Relaxed structures from a DFT study of gaseous Cl2O; name: dichlorine monoxide

They can include metastable forms and fragments. An ion may have rearranged or come apart. Learned potentials proposed many of the starting structures.

The neutral form of OCl2 (2 Cl and 1 O atoms, singlet), relaxed in ωB97X-D3(BJ):
3
pbc="F F F"
O -0.263 0.351 -0.452
Cl -0.883 0.192 1.103
Cl 1.147 -0.543 -0.651

The cation of OCl2 (2 Cl and 1 O atoms, charge +1, doublet), relaxed in ωB97X-D3(BJ):
3
pbc="F F F"
O -0.277 0.247 -0.417
Cl -0.873 0.229 1.087
Cl 1.15 -0.476 -0.67

The anion of OCl2 (2 Cl and 1 O atoms, charge -1, doublet), relaxed in ωB97X-D3(BJ):
3
pbc="F F F"
O -0.122 0.342 -0.719
Cl -1.117 0.224 1.446
Cl 1.239 -0.566 -0.727
